Relaxed structures from a DFT study of the aqueous equilibrium [WOF3(H2O)2] + HF ⇌ [WF4(OH)(H2O)] + H2O

They can include metastable forms and fragments. Learned potentials proposed many of the starting structures.

A dissolved species (4 F, 3 H, 2 O and 1 W atoms, doublet), relaxed in B3LYP-D4 in a continuum of water:
10
pbc="F F F"
W -0.24 -0.047 0.631
F -0.809 1.701 1.109
F -0.765 -0.727 2.343
F -2.056 -0.305 -0.01
F 1.475 0.471 1.386
O 0.234 0.944 -1.212
O 0.397 -1.585 -0.088
H 1.168 1.118 -1.429
H -0.205 0.649 -2.03
H 0.801 -2.219 -0.701

A dissolved species (4 F, 5 H, 3 O and 1 W atoms, doublet), relaxed in B3LYP-D4 in a continuum of water:
13
pbc="F F F"
W 0.528 0.051 0.411
F 0.413 -1.878 0.153
F 2.321 -0.453 -0.124
F 1.574 1.728 0.557
F 0.848 -0.12 2.289
O -0.78 1.423 0.181
O -1.486 -0.694 1.081
O 0.386 0.049 -1.777
H -0.392 2.307 0.06
H -2.236 -0.168 0.749
H -1.649 -1.62 0.833
H -0.504 -0.066 -2.157
H 0.976 -0.558 -2.258

A dissolved species (4 F, 3 H, 2 O and 1 W atoms, doublet), relaxed in B3LYP-D4 in a continuum of water:
10
pbc="F F F"
W -0.145 -0.654 -0.08
F -1.579 -0.602 1.229
F 1.079 -0.761 -1.588
F -1.521 -0.722 -1.388
F -0.129 -2.564 0.049
O 1.166 -0.289 1.118
O -0.375 1.455 -0.401
H 1.828 0.177 1.652
H 0.281 1.931 -0.943
H -0.606 2.029 0.352

A dissolved species (4 F, 5 H, 3 O and 1 W atoms, doublet), relaxed in B3LYP-D4 in a continuum of water:
13
pbc="F F F"
W -0.079 -0.812 -0.034
F -1.948 -1.058 -0.371
F 0.168 -1.238 -1.942
F -0.416 -2.652 0.538
F 1.688 -1.541 0.189
O -0.261 -0.311 1.808
O 1.459 0.751 -0.368
O -0.93 1.156 -0.621
H -0.24 0.634 2.038
H 2.285 0.616 0.129
H 1.205 1.686 -0.283
H -1.698 1.076 -1.216
H -1.235 1.693 0.135
